Relaxed point defects in CuTh2Nb3O12 (C2/c)

Each is one defect in a periodic cell, named by the atoms that it adds and removes. Nearby atoms may have rearranged, and its site needn't be the most stable one. Unless it was free, the lattice is the bulk crystal's, which may come from another functional.

One interstitial Cu atom (Cu7Nb18O72Th12, charge +1), loosely relaxed in r2SCAN:
109
Lattice="0 11.2424 0 2.7814 0 -11.7024 -10.7208 5.6212 -0.1105" pbc="T T T"
O -0.196 2.381 -11.154
O -3.718 7.983 -11.173
O -7.303 13.641 -11.214
O -6.935 10.994 -10.976
O -3.25 5.279 -10.898
Nb -5.197 6.805 -10.909
Nb 1.971 6.776 -10.887
O 0.205 10.98 -10.922
Nb -1.605 12.329 -10.926
Th 1.934 1.461 -10.673
O -7.158 5.252 -10.736
O 0.117 5.279 -10.672
Th -1.578 7.108 -10.701
O -3.518 10.839 -10.709
Th -5.18 12.689 -10.713
O -3.032 13.542 -10.662
O -6.627 7.984 -10.636
O 0.554 7.992 -10.579
Cu -2.374 3.999 -9.698
O 1.799 3.365 -9.163
O -1.821 8.954 -9.178
O -5.502 14.574 -9.196
O -5.194 6.115 -9.115
O -1.625 11.728 -9.079
O 1.972 6.156 -9.032
Cu -6.824 9.149 -8.891
Nb -3.255 10.132 -8.854
Nb -6.946 15.795 -8.885
Nb 0.415 4.557 -8.815
Cu 0.296 9.147 -8.829
O -8.492 6.156 -8.672
O -1.319 6.131 -8.58
O -4.892 11.726 -8.624
O -8.336 14.606 -8.551
O -1.014 3.327 -8.489
O -4.685 8.949 -8.532
Cu -4.145 4.073 -8.031
O -7.074 8 -7.141
O 0.11 7.991 -7.06
O -6.642 5.278 -7.034
O 0.631 5.265 -6.964
Th -4.945 7.118 -7.001
O -2.994 10.838 -6.998
Th -8.454 12.703 -7.026
Th -1.329 12.689 -6.992
O -3.481 13.54 -7.03
O -3.261 5.283 -6.801
Nb -8.494 6.781 -6.821
Nb -1.318 6.809 -6.782
O -6.734 10.979 -6.791
Nb -4.91 12.341 -6.783
O 0.419 10.993 -6.729
O -6.326 13.628 -6.552
O 0.788 2.406 -6.491
O -2.801 7.987 -6.524
O -8.722 14.478 -5.362
O -1.587 3.209 -5.273
O -5.16 8.839 -5.314
O -1.217 5.845 -5.119
O -8.344 5.895 -5.112
Nb -6.609 10.079 -5.077
O -4.754 11.471 -5.069
Nb -3.033 4.436 -5.032
Nb 0.55 10.092 -5.016
Th -6.611 4.163 -4.862
O -8.501 11.611 -4.883
Th 0.538 4.168 -4.8
O -4.927 5.986 -4.848
O -8.036 8.885 -4.777
Th -3.014 9.776 -4.825
O -1.337 11.601 -4.823
O -4.459 3.261 -4.677
O -0.869 8.877 -4.71
O -6.815 13.515 -3.382
O 0.347 2.276 -3.31
O -3.235 7.899 -3.335
O -6.596 10.728 -3.259
O -2.995 5.117 -3.23
O 0.564 10.728 -3.188
Cu -8.226 7.744 -3.051
Nb -1.066 1.093 -2.971
Nb -4.652 6.72 -3.002
Cu -1.039 7.762 -2.967
Nb -8.227 12.334 -3.028
Cu -4.653 13.306 -3.001
O -6.314 5.114 -2.774
O -9.857 10.725 -2.814
O -6.077 7.891 -2.665
O -2.703 10.731 -2.745
O -9.637 13.52 -2.686
O -2.477 2.277 -2.616
O -4.845 3.258 -1.317
O -8.43 8.867 -1.294
O -4.384 5.983 -1.154
O -1.26 8.882 -1.235
Th -6.284 9.772 -1.173
O -7.957 11.597 -1.177
Th -9.836 15.411 -1.204
Th -2.695 4.164 -1.141
O -0.799 11.611 -1.117
Nb -6.266 4.44 -0.969
Nb -9.845 10.087 -0.986
O -8.081 5.849 -0.874
O -0.954 5.891 -0.895
Nb -2.693 10.068 -0.933
O -4.546 11.472 -0.944
O -4.144 8.839 -0.689
O -7.713 14.46 -0.713
O -0.579 3.238 -0.636

One interstitial Nb atom (Cu6Nb19O72Th12, charge +5), loosely relaxed in r2SCAN:
109
Lattice="0 11.2424 0 2.7814 0 -11.7024 -10.7208 5.6212 -0.1105" pbc="T T T"
O -0.189 2.355 -11.146
Nb -5.157 7.1 -11.125
O -3.63 8.239 -11.138
O -3.503 5.602 -11.039
O -6.938 10.889 -10.997
O -7.56 13.487 -10.953
Nb 2.003 6.273 -10.786
Nb -1.782 12.6 -10.848
O 0.13 5.178 -10.652
Th -1.631 7.074 -10.716
O 0.442 10.78 -10.661
O -3.513 11.043 -10.748
Th -5.274 12.729 -10.749
O -7.486 16.139 -10.736
Th 1.943 1.54 -10.618
O -6.691 8.099 -10.552
O -3.186 13.792 -10.597
O 0.61 7.726 -10.315
Nb 1.653 9.325 -10.168
O -5.401 6.226 -9.293
O -1.817 9.054 -9.266
O -5.322 14.613 -9.199
O -1.615 11.865 -9.129
O 1.49 3.126 -9.014
O 2.013 5.808 -8.917
Nb -3.314 10.202 -8.916
Nb -6.547 4.693 -8.817
Cu -6.684 9.189 -8.815
Cu -3.337 3.594 -8.746
Nb 0.2 4.459 -8.746
O -4.958 11.755 -8.683
O -8.368 6.073 -8.645
O -1.37 6.127 -8.644
O -4.639 8.948 -8.564
O -8.188 14.63 -8.587
O -1.32 3.391 -8.486
Cu -0.444 9.722 -8.133
O -7.029 8.001 -7.179
O 0.092 7.936 -7.112
O -3.042 10.902 -7.079
O -6.302 5.187 -7.003
Th -4.857 7.123 -6.978
Th -8.503 12.653 -7.02
Th -1.443 12.786 -6.954
O -3.589 13.607 -7.044
O 0.432 5.242 -6.931
Nb -8.54 6.921 -6.92
O 0.297 10.983 -6.875
Nb -1.329 6.733 -6.788
O -6.766 10.928 -6.845
Nb -4.983 12.361 -6.814
O -3.156 5.405 -6.748
O -2.733 8.038 -6.581
O 0.684 2.435 -6.471
O -6.422 13.594 -6.537
O -5.167 8.822 -5.363
O -8.772 14.494 -5.373
O -1.635 3.28 -5.268
O -8.345 5.884 -5.34
Nb -6.62 10.055 -5.125
Nb 0.533 10.156 -5.102
O -4.801 11.455 -5.119
Nb -3.098 4.487 -5.029
O -1.173 5.966 -4.979
Th -3.036 9.763 -4.915
O -8.467 11.573 -4.902
O -1.372 11.652 -4.863
Th 0.52 4.143 -4.782
Th -6.647 4.176 -4.838
O -4.96 5.998 -4.799
O -8.042 8.831 -4.793
O -0.855 8.955 -4.752
O -4.52 3.305 -4.729
Cu -0.394 7.178 -3.681
O -3.323 7.968 -3.383
O 0.237 2.376 -3.256
O -6.609 10.713 -3.28
O 0.578 10.844 -3.282
O -6.792 13.501 -3.335
O -3.03 5.137 -3.216
Cu -8.049 7.819 -3.054
Nb -1.143 1.154 -3.022
Nb -4.616 6.747 -2.978
Nb -8.18 12.296 -3.035
Cu -4.702 13.337 -3.039
O -9.728 10.629 -2.762
O -2.654 10.641 -2.814
O -2.656 2.223 -2.683
O -6.462 5.107 -2.677
O -9.676 13.468 -2.692
O -6.054 7.898 -2.552
Th -9.883 15.46 -1.399
O -4.925 3.224 -1.188
Th -2.756 4.099 -1.187
Th -6.208 9.853 -1.189
O -7.903 11.612 -1.175
O -0.953 11.653 -1.162
O -4.351 5.946 -1.126
O -8.33 8.733 -1.149
Nb -9.842 9.907 -1.022
Nb -2.77 10.253 -0.991
Nb -6.332 4.446 -0.915
O -0.933 5.661 -0.888
O -8.418 6.013 -0.866
O -4.366 11.518 -0.802
O -0.595 3.113 -0.686
O -4.034 8.874 -0.69
O -7.867 14.552 -0.673
O -1.246 9.098 -0.607

One interstitial Nb atom (Cu6Nb19O72Th12, charge +4, atomic moments summing to 0.9 μB), loosely relaxed in r2SCAN:
109
Lattice="0 11.2424 0 2.7814 0 -11.7024 -10.7208 5.6212 -0.1105" pbc="T T T"
O -0.183 2.417 -11.158
O -3.663 8.163 -11.152
O -3.404 5.514 -10.971
Nb -5.114 6.954 -10.996
O -6.961 10.994 -10.99
O -7.509 13.627 -10.901
Nb 1.985 6.445 -10.776
Nb -1.705 12.557 -10.848
O -7.357 16.28 -10.793
Th 1.978 1.612 -10.709
O 0.121 5.257 -10.659
Th -1.589 7.104 -10.687
O 0.405 10.919 -10.737
O -3.553 10.992 -10.746
Th -5.248 12.735 -10.748
O -6.619 8.043 -10.564
O -3.124 13.733 -10.629
O 0.632 7.858 -10.256
Nb 1.724 9.518 -10.075
O -5.299 6.161 -9.189
O -1.872 9.028 -9.242
O -5.275 14.586 -9.195
O 1.585 3.2 -9.081
O -1.642 11.818 -9.115
Nb -6.602 4.585 -8.867
O 1.999 5.864 -8.937
Nb -3.368 10.195 -8.898
Cu -3.27 3.566 -8.773
Nb 0.235 4.47 -8.778
O -8.551 5.898 -8.796
Cu -6.778 9.174 -8.827
O -4.93 11.77 -8.668
O -1.368 6.107 -8.624
O -4.703 8.952 -8.556
O -1.249 3.348 -8.501
O -8.187 14.533 -8.444
Cu -0.473 9.665 -8.132
O -7.117 7.892 -7.265
O 0.064 7.908 -7.051
O -3.057 10.876 -7.055
O -6.521 5.249 -7.025
Nb -8.543 6.714 -6.985
Th -4.916 7.087 -6.981
Th -8.503 12.652 -7.029
Th -1.415 12.738 -6.966
O -3.549 13.597 -7.036
O 0.461 5.196 -6.946
O 0.3 10.886 -6.865
Nb -1.356 6.707 -6.771
O -6.739 10.944 -6.84
Nb -4.964 12.371 -6.793
O -3.181 5.358 -6.731
O -2.766 7.998 -6.561
O 0.748 2.32 -6.527
O -6.393 13.605 -6.518
O -5.191 8.837 -5.398
O -1.597 3.236 -5.274
O -8.416 5.849 -5.287
O -8.781 14.444 -5.32
Nb -6.609 10.096 -5.102
Nb 0.512 10.092 -5.065
O -4.788 11.471 -5.091
Nb -3.072 4.44 -5.029
O -1.163 5.91 -4.983
Th -6.659 4.18 -4.857
Th -3.051 9.746 -4.888
O -8.45 11.562 -4.903
O -1.356 11.617 -4.866
Th 0.568 4.084 -4.829
O -5.008 5.994 -4.828
O -7.998 8.849 -4.802
O -4.515 3.289 -4.717
O -0.892 8.903 -4.703
Cu -0.414 7.128 -3.647
O -3.399 7.981 -3.374
O 0.329 2.314 -3.293
O -6.605 10.744 -3.251
O 0.564 10.797 -3.26
O -6.815 13.523 -3.338
O -3.059 5.156 -3.239
Cu -8.141 7.777 -3.054
Nb -8.202 12.321 -3.058
Nb -1.116 1.154 -3.029
Nb -4.692 6.74 -2.994
Cu -4.696 13.377 -3.017
O -9.85 10.704 -2.838
O -2.628 10.665 -2.788
O -2.579 2.282 -2.681
O -6.426 5.113 -2.71
O -9.688 13.486 -2.668
O -6.123 7.901 -2.585
Th -9.853 15.47 -1.361
O -4.894 3.268 -1.243
Th -2.738 4.176 -1.191
O -8.392 8.857 -1.239
Th -6.252 9.831 -1.178
O -7.987 11.606 -1.194
O -0.88 11.709 -1.176
O -4.38 5.99 -1.139
Nb -9.829 10.062 -1.053
Nb -2.77 10.241 -0.96
Nb -6.308 4.471 -0.918
O -0.965 5.821 -0.871
O -8.267 5.977 -0.863
O -4.402 11.527 -0.822
O -0.578 3.241 -0.697
O -4.061 8.888 -0.675
O -7.818 14.535 -0.679
O -1.232 9.153 -0.564

O in place of one Cu atom (Cu5Nb18O73Th12, charge -1), loosely relaxed in r2SCAN:
108
Lattice="0 11.2424 0 2.7814 0 -11.7024 -10.7208 5.6212 -0.1105" pbc="T T T"
O -3.769 7.941 -11.363
O -7.317 13.667 -11.223
O -0.135 2.421 -11.103
Nb -5.194 6.742 -10.982
O -6.939 11.022 -10.998
O -3.334 5.32 -10.936
Nb 1.938 6.826 -10.876
O 0.26 11.042 -10.938
Nb -1.565 12.423 -10.867
O -6.597 7.958 -10.752
O 0.029 5.238 -10.665
O -7.032 5.262 -10.742
Th -1.627 7.071 -10.669
O 0.489 7.966 -10.695
O -3.727 10.731 -10.652
Th -5.208 12.714 -10.736
Th 1.994 1.467 -10.649
O -3.049 13.554 -10.608
O -5.283 14.652 -9.263
O 1.8 3.384 -9.158
O -5.148 6.216 -9.116
O 1.936 6.164 -9.059
O -1.684 11.719 -9.084
O -1.76 9.046 -9.021
O -2.931 8.141 -8.899
Cu -7.008 9.287 -8.873
Nb -6.743 15.776 -8.879
Cu -3.235 3.487 -8.83
Nb 0.317 4.531 -8.802
Nb -3.526 10.139 -8.808
O -8.416 6.111 -8.655
O -4.86 11.818 -8.612
O -1.083 3.319 -8.473
O -1.164 6.136 -8.548
O -8.018 14.5 -8.53
O -5.116 9.189 -8.386
Th -8.446 12.73 -7.066
O -3.429 13.583 -7.077
O 0.671 5.211 -6.954
O -6.469 5.257 -7.037
Th -4.867 7.152 -7.027
O -7.054 7.933 -7.006
O -3.094 10.843 -6.978
Th -1.314 12.64 -6.975
O -3.133 5.389 -6.78
Nb -8.466 6.739 -6.82
O 0.14 7.955 -6.819
O -6.69 11.045 -6.762
Nb -1.311 6.806 -6.721
Nb -4.874 12.413 -6.725
O 0.397 10.979 -6.637
O 0.811 2.36 -6.497
O -6.293 13.658 -6.519
O -2.749 8 -6.299
O -1.55 3.236 -5.308
O -5.138 8.893 -5.293
O -8.654 14.445 -5.313
Nb -2.975 4.49 -5.07
O -8.286 5.839 -5.118
Nb -6.585 10.117 -5.067
O -1.152 5.862 -5.048
Nb 0.586 10.009 -4.996
O -4.741 11.553 -5.002
Th -6.548 4.187 -4.879
O -4.89 6.034 -4.857
O -8.465 11.625 -4.881
Th 0.582 4.165 -4.81
O -1.43 11.638 -4.781
O -4.399 3.288 -4.745
O -8.009 8.922 -4.744
Th -3.027 9.802 -4.743
O -0.884 8.917 -4.547
O -6.768 13.536 -3.366
O 0.358 2.285 -3.319
O -3.243 7.931 -3.252
O -2.991 5.134 -3.234
O -6.573 10.757 -3.243
O 0.586 10.759 -3.211
Cu -8.218 7.718 -3.054
Nb -4.653 6.724 -2.994
Nb -8.198 12.368 -3.047
Cu -4.628 13.397 -3.025
Nb -1.057 1.111 -2.948
Cu -1.047 7.684 -2.894
O -6.229 5.096 -2.778
O -9.898 10.784 -2.832
O -6.091 7.887 -2.682
O -9.611 13.555 -2.699
O -2.466 2.302 -2.604
O -2.734 10.767 -2.634
O -8.461 8.932 -1.369
O -4.826 3.244 -1.26
O -1.247 8.922 -1.236
Th -6.311 9.77 -1.168
O -7.966 11.633 -1.197
Th -9.825 15.43 -1.22
Th -2.698 4.19 -1.123
O -4.379 5.99 -1.14
O -0.7 11.663 -1.109
O -8.08 5.832 -0.996
Nb -9.868 10.134 -1.007
Nb -6.258 4.445 -0.946
O -0.985 5.926 -0.892
Nb -2.721 10.034 -0.85
O -4.615 11.463 -0.798
O -4.193 8.843 -0.652
O -7.704 14.451 -0.721
O -0.584 3.272 -0.638

O in place of one Th atom (Cu6Nb18O73Th11, charge -4), loosely relaxed in r2SCAN:
108
Lattice="0 11.2424 0 2.7814 0 -11.7024 -10.7208 5.6212 -0.1105" pbc="T T T"
O -3.766 7.955 -11.281
O -7.349 13.637 -11.233
O -3.361 5.324 -10.964
Nb -5.343 6.813 -10.982
O -6.953 11.002 -11.014
O -0.396 2.838 -10.942
Nb 1.943 6.752 -10.857
O -6.554 8.195 -10.904
Nb -1.426 12.538 -10.757
O -6.854 5.208 -10.719
Th -1.683 7.085 -10.69
O 0.507 7.959 -10.657
O -3.749 10.75 -10.66
Th -5.197 12.713 -10.708
O 0.026 5.354 -10.636
O 0.487 10.439 -10.573
O 0.531 11.903 -10.551
O -3.099 13.509 -10.628
Cu -7.403 8.495 -9.277
O -1.884 9 -9.257
O -5.255 14.623 -9.196
O -5.162 6.255 -9.12
O 1.922 6.133 -9.026
O -1.732 11.767 -8.983
O 1.534 3.377 -8.855
Cu -3.275 3.535 -8.87
Cu 0.215 9.273 -8.863
Nb -6.725 15.791 -8.868
Nb 0.161 4.527 -8.805
Nb -3.301 10.171 -8.839
O -1.404 6.214 -8.563
O -4.933 11.759 -8.578
O -7.994 14.452 -8.542
O -1.32 3.407 -8.354
O -8.335 5.934 -8.442
O -4.596 8.925 -8.434
O -7.019 7.976 -7.184
O 0.127 8.058 -7.201
Th -8.463 12.697 -7.065
O -6.239 5.139 -7.002
Th -4.856 7.102 -7.014
O -3.521 13.583 -6.974
O 0.473 5.328 -6.931
Nb -8.507 6.862 -6.852
O -3.056 10.888 -6.931
Th -1.377 12.734 -6.899
O -3.07 5.457 -6.692
Nb -1.279 6.841 -6.73
O -6.753 10.986 -6.713
O 0.319 11.05 -6.656
Nb -4.906 12.348 -6.738
O -2.723 8.075 -6.494
O -6.342 13.579 -6.455
O 0.715 2.435 -6.43
O -8.72 14.489 -5.396
O -5.151 8.842 -5.306
O -1.594 3.303 -5.226
O -8.264 5.88 -5.209
Nb -3.019 4.554 -4.983
O -1.133 6.002 -4.958
Nb -6.603 10.057 -5.044
Nb 0.575 10.11 -5
O -4.768 11.477 -5
Th -6.571 4.184 -4.892
O -8.53 11.617 -4.858
O -4.855 6.016 -4.813
O -8.049 8.862 -4.772
Th -3.034 9.789 -4.783
O -4.43 3.336 -4.698
Th 0.531 4.205 -4.746
O -0.844 8.903 -4.742
O -1.443 11.62 -4.721
O -3.186 7.865 -3.375
O -6.806 13.524 -3.393
O 0.24 2.253 -3.334
O -2.95 5.128 -3.156
O -6.597 10.729 -3.238
O 0.637 10.757 -3.2
Cu -1.075 7.627 -3.059
Nb -4.641 6.741 -2.961
Cu -8.437 7.733 -3.041
Nb -8.233 12.344 -2.994
Cu -4.7 13.371 -3.024
Nb -1.175 1.083 -2.855
O -6.279 5.173 -2.804
O -5.979 7.982 -2.674
O -9.826 10.735 -2.747
O -2.831 10.662 -2.666
O -9.631 13.542 -2.698
O -2.635 2.218 -2.577
O -8.337 8.955 -1.453
O -4.914 3.28 -1.315
O -1.272 8.772 -1.345
O -7.831 11.703 -1.167
O -4.391 5.989 -1.136
Th -6.238 9.815 -1.104
O -0.919 11.427 -1.149
Th -9.885 15.472 -1.14
Th -2.707 4.128 -1.037
Nb -6.317 4.486 -0.966
O -8.144 5.923 -1.034
O -0.61 3.183 -0.874
Nb -9.888 9.952 -0.927
O -0.99 5.82 -0.836
Nb -2.624 9.974 -0.843
O -4.139 8.794 -0.708
O -7.768 14.509 -0.723
O -4.372 11.426 -0.61

O in place of one Th atom (Cu6Nb18O73Th11, charge -6), loosely relaxed in r2SCAN:
108
Lattice="0 11.2424 0 2.7814 0 -11.7024 -10.7208 5.6212 -0.1105" pbc="T T T"
O -3.802 7.832 -11.322
O -7.329 13.773 -11.15
O -0.181 2.371 -11.105
Nb -5.663 6.982 -11.128
Nb 1.965 6.909 -10.859
O -6.23 8.835 -10.873
O -7.044 11.208 -10.936
Nb -1.456 12.319 -10.88
O -3.042 5.006 -10.756
O -0.032 10.739 -10.802
Th -1.763 7.04 -10.676
O -3.689 10.758 -10.664
Th -5.202 12.736 -10.702
O -3.038 13.407 -10.721
O -6.823 5.127 -10.635
O -0.058 5.184 -10.592
O 0.416 7.958 -10.485
Cu -7.594 8.872 -9.682
O -5.345 6.409 -9.18
O -1.938 8.965 -9.216
O -5.195 14.625 -9.155
Cu -3.169 3.72 -9.126
O 1.831 6.177 -9.011
O -1.709 11.778 -8.986
Cu 0.089 9.11 -8.839
Nb -3.307 10.187 -8.827
Nb -6.676 15.77 -8.804
O 1.538 3.342 -8.75
Nb 0.182 4.571 -8.741
O -4.962 11.768 -8.574
O -1.353 6.219 -8.523
O -7.996 14.468 -8.475
O -1.296 3.426 -8.4
O -8.318 5.962 -8.416
O -4.609 8.984 -8.349
Th -4.874 7.095 -7.06
O 0.106 8.06 -7.087
O -6.173 5.109 -6.968
O -7.005 7.958 -6.978
Th -8.482 12.697 -7.031
O 0.465 5.336 -6.864
O -3.059 10.904 -6.935
Th -1.4 12.741 -6.928
O -3.534 13.573 -6.947
Nb -8.523 6.893 -6.838
O -3.074 5.452 -6.701
Nb -1.3 6.812 -6.679
O -6.81 10.971 -6.681
O 0.294 11.024 -6.652
Nb -4.916 12.351 -6.729
O -2.731 8.061 -6.479
O 0.676 2.429 -6.397
O -6.356 13.568 -6.425
O -8.728 14.497 -5.352
O -1.633 3.299 -5.259
O -5.156 8.812 -5.273
O -8.275 5.878 -5.208
Nb -3.054 4.546 -4.97
Nb -6.625 10.005 -5.031
Nb 0.56 10.109 -4.99
O -4.79 11.451 -5.019
O -1.189 5.958 -4.935
Th -6.572 4.18 -4.823
O -4.824 5.997 -4.811
Th -3.053 9.743 -4.794
O -1.484 11.602 -4.768
O -8.623 11.66 -4.825
O -4.445 3.307 -4.687
Th 0.476 4.205 -4.688
O -8.118 8.881 -4.722
O -0.844 8.902 -4.649
O -6.855 13.483 -3.373
O 0.111 2.273 -3.347
O -3.164 7.809 -3.323
O -6.634 10.707 -3.25
O 0.628 10.814 -3.196
O -2.949 5.072 -3.127
Cu -8.624 7.672 -3.058
Nb -8.32 12.349 -2.962
Cu -4.785 13.314 -3.003
Nb -1.283 1.059 -2.912
Nb -4.638 6.677 -2.926
Cu -1.066 7.756 -2.869
O -6.13 5.038 -2.78
O -2.938 10.607 -2.756
O -5.984 7.92 -2.712
O -9.885 10.772 -2.714
O -2.668 2.242 -2.622
O -9.666 13.586 -2.627
O -8.376 8.949 -1.572
O -4.816 3.236 -1.334
O -1.187 11.418 -1.202
O -4.386 5.959 -1.085
O -1.256 8.837 -1.104
Th -6.298 9.707 -1.119
O -7.958 11.616 -1.124
Th -9.873 15.696 -1.085
Th -2.719 4.098 -1
O -7.687 5.788 -0.913
Nb -2.737 10.012 -0.854
O -4.568 11.44 -0.878
O -0.573 3.344 -0.818
Nb -6.268 4.393 -0.807
O -1.076 5.973 -0.789
Nb -9.814 10.046 -0.84
O -9.816 6.797 -0.659
O -4.206 8.734 -0.696
O -7.772 14.447 -0.681

O in place of one Nb atom (Cu6Nb17O73Th12, charge -3), loosely relaxed in r2SCAN:
108
Lattice="0 11.2424 0 2.7814 0 -11.7024 -10.7208 5.6212 -0.1105" pbc="T T T"
O -0.169 2.39 -11.497
O -7.381 13.625 -11.322
O -3.779 8.005 -11.191
O -3.41 5.384 -10.97
O -6.909 10.972 -11.009
O 0.113 5.572 -10.881
Nb -5.231 6.798 -10.943
Nb 1.824 6.755 -10.818
O 0.203 11.065 -10.81
Nb -1.54 12.505 -10.805
O -7.179 5.321 -10.717
O -3.775 10.794 -10.676
Th -5.302 12.7 -10.74
Th -1.61 7.081 -10.647
O -6.629 8.026 -10.565
Th 1.874 1.616 -10.5
O 0.54 8.123 -10.48
O -3.029 13.641 -10.523
O -5.519 14.557 -9.316
O 0.502 3.328 -9.166
O -1.944 8.991 -9.211
O -8.455 11.896 -9.18
O -5.195 6.132 -9.138
O -0.189 2.102 -8.994
O -1.862 11.684 -9.029
Nb -3.324 10.181 -8.857
Nb -6.873 15.794 -8.862
Cu -3.541 3.324 -8.836
Cu 0.286 9.161 -8.766
O -8.513 8.663 -8.685
Cu -6.699 8.993 -8.665
O -8.427 6.055 -8.564
O -1.727 6.257 -8.554
O -4.955 11.767 -8.59
O -8.258 14.621 -8.464
O -4.726 8.949 -8.413
O -6.335 5.12 -7.055
O 0.034 8.065 -7.095
Th -8.542 12.665 -7.078
O -3.499 13.595 -7.14
Th -4.741 7.001 -7.009
O -6.89 7.892 -6.977
Nb -8.549 6.978 -6.891
O -3.052 10.852 -6.934
Th -1.375 12.643 -6.92
O 0.453 5.502 -6.764
Nb -1.231 6.676 -6.795
O -6.707 10.93 -6.762
Nb -4.939 12.365 -6.752
O -3.178 5.245 -6.731
O 0.301 11.028 -6.715
O -6.381 13.576 -6.52
O 0.668 2.446 -6.374
O -2.727 7.947 -6.353
O -8.749 14.515 -5.362
O -1.621 3.195 -5.273
O -8.323 5.932 -5.29
O -5.127 8.835 -5.239
Nb -3.03 4.46 -4.999
Nb -6.581 10.06 -5.042
Nb 0.547 10.137 -4.995
O -4.763 11.493 -5.042
Th -6.614 4.192 -4.913
O -1.332 5.833 -4.938
O -8.451 11.655 -4.884
Th 0.486 4.266 -4.824
O -4.924 6.005 -4.848
O -8.065 8.913 -4.794
Th -3.017 9.744 -4.779
O -1.39 11.615 -4.751
O -4.489 3.258 -4.73
O -0.842 8.931 -4.606
O -6.823 13.575 -3.368
O 0.291 2.34 -3.265
O -3.235 7.897 -3.266
O -3.139 5.128 -3.169
O -6.599 10.751 -3.234
O 0.624 10.801 -3.183
Nb -4.707 6.756 -3.001
Cu -8.322 7.851 -3.047
Nb -8.234 12.38 -3.045
Cu -4.636 13.465 -2.96
Nb -1.119 1.161 -2.91
Cu -1.081 7.67 -2.897
O -9.798 10.76 -2.858
O -6.373 5.179 -2.821
O -6.096 7.972 -2.662
O -2.826 10.795 -2.663
O -9.661 13.551 -2.697
O -2.515 2.361 -2.647
O -4.907 3.358 -1.288
O -8.453 8.915 -1.293
O -4.505 6.059 -1.161
O -1.345 8.965 -1.229
O -7.959 11.661 -1.198
Th -9.91 15.433 -1.156
Th -2.706 4.303 -1.086
Th -6.32 9.808 -1.119
O -0.859 11.671 -1.077
Nb -6.338 4.522 -0.982
O -0.858 5.909 -0.976
Nb -9.894 10.145 -1.001
O -8.188 5.908 -0.943
Nb -2.746 10.162 -0.839
O -4.626 11.535 -0.728
O -7.763 14.506 -0.702
O -0.588 3.274 -0.584
O -4.174 8.911 -0.625

O in place of one Nb atom (Cu6Nb17O73Th12, charge -5), loosely relaxed in r2SCAN:
108
Lattice="0 11.2424 0 2.7814 0 -11.7024 -10.7208 5.6212 -0.1105" pbc="T T T"
O -3.826 7.976 -11.181
O -2.895 12.928 -11.185
O -7.313 13.72 -11.196
O 0.369 11.026 -11.081
O -6.966 11.114 -11.012
O -3.396 5.456 -10.88
Nb -5.251 6.751 -10.898
Nb 1.916 6.919 -10.898
Th 1.863 1.582 -10.665
O 0.145 2.999 -10.747
O -3.202 3.069 -10.741
O -7.076 5.261 -10.723
O 0.095 5.501 -10.729
O -3.881 10.611 -10.694
Th -5.11 12.733 -10.738
Th -1.67 7.103 -10.623
O -6.653 7.958 -10.617
O 0.51 8.121 -10.451
O -5.514 14.53 -9.195
O -5.226 6.112 -9.059
O 1.93 6.163 -9.107
O -1.976 8.839 -9.103
O 2.022 3.444 -8.971
Nb 0.398 4.385 -9.05
Nb -3.241 10.231 -8.894
O -1.84 11.579 -8.937
Nb -6.853 15.755 -8.888
Cu -2.95 3.37 -8.801
Cu -6.704 9.247 -8.756
O -8.517 6.134 -8.708
Cu 0.356 9.166 -8.703
O -1.362 6.002 -8.591
O -4.909 11.784 -8.603
O -8.281 14.584 -8.502
O -0.968 3.293 -8.317
O -4.731 8.977 -8.345
O 0.073 7.909 -7.065
Th -8.486 12.629 -7.096
O -3.465 13.577 -7.134
O -6.606 5.206 -7.029
O 0.631 5.176 -7.045
Th -4.883 7.11 -6.991
O -7.045 7.876 -7.036
Th -1.338 12.563 -7.039
Nb -8.464 6.682 -6.857
O -3.126 10.846 -6.863
Nb -1.334 6.68 -6.789
O 0.398 10.83 -6.813
O -6.719 10.958 -6.828
Nb -4.886 12.375 -6.76
O -3.185 5.331 -6.72
O 0.802 2.254 -6.473
O -6.363 13.583 -6.542
O -2.744 7.945 -6.426
O -8.758 14.398 -5.398
O -1.591 3.174 -5.262
O -5.155 8.849 -5.267
O -8.375 5.777 -5.147
O -1.144 5.808 -5.084
Nb -6.591 10.101 -5.084
Nb -3.022 4.416 -5.023
Nb 0.537 10.019 -5.039
O -4.822 11.484 -5.029
O -8.53 11.595 -4.956
Th 0.561 4.112 -4.912
O -8.015 8.897 -4.851
O -1.254 11.574 -4.853
O -4.472 3.284 -4.833
Th -6.611 4.113 -4.822
O -5 6.008 -4.829
Th -3.032 9.813 -4.76
O -0.9 8.841 -4.654
O 0.518 2.21 -3.421
O -6.958 13.532 -3.437
O -6.741 10.708 -3.265
O -3.043 5.16 -3.239
O -3.401 7.982 -3.244
O 0.621 10.657 -3.212
Cu -8.227 7.719 -3.052
Nb -8.3 12.321 -3.087
Nb -4.754 6.686 -2.963
Nb -0.957 1.097 -2.948
Cu -1.051 7.799 -2.899
O -9.921 10.72 -2.904
O -6.283 5.048 -2.746
O -2.354 10.741 -2.728
O -9.715 13.488 -2.687
O -6.221 7.834 -2.644
O -2.231 2.384 -2.538
O -4.518 11.042 -1.466
O -4.769 3.41 -1.331
O -8.502 8.929 -1.281
Cu -4.663 12.845 -1.335
O -1.316 8.893 -1.18
O -8.034 11.624 -1.227
Th -9.892 15.424 -1.191
O -0.465 0.591 -1.117
Th -2.668 4.241 -1.068
O -4.423 6.021 -1.122
Th -6.337 9.749 -1.129
Nb -9.845 10.222 -1.02
O -8.085 5.832 -0.913
O -0.971 6.019 -0.929
Nb -2.862 10.065 -0.888
Nb -6.315 4.444 -0.819
O -7.785 14.452 -0.848
O -0.528 3.358 -0.63
O -4.228 8.742 -0.538
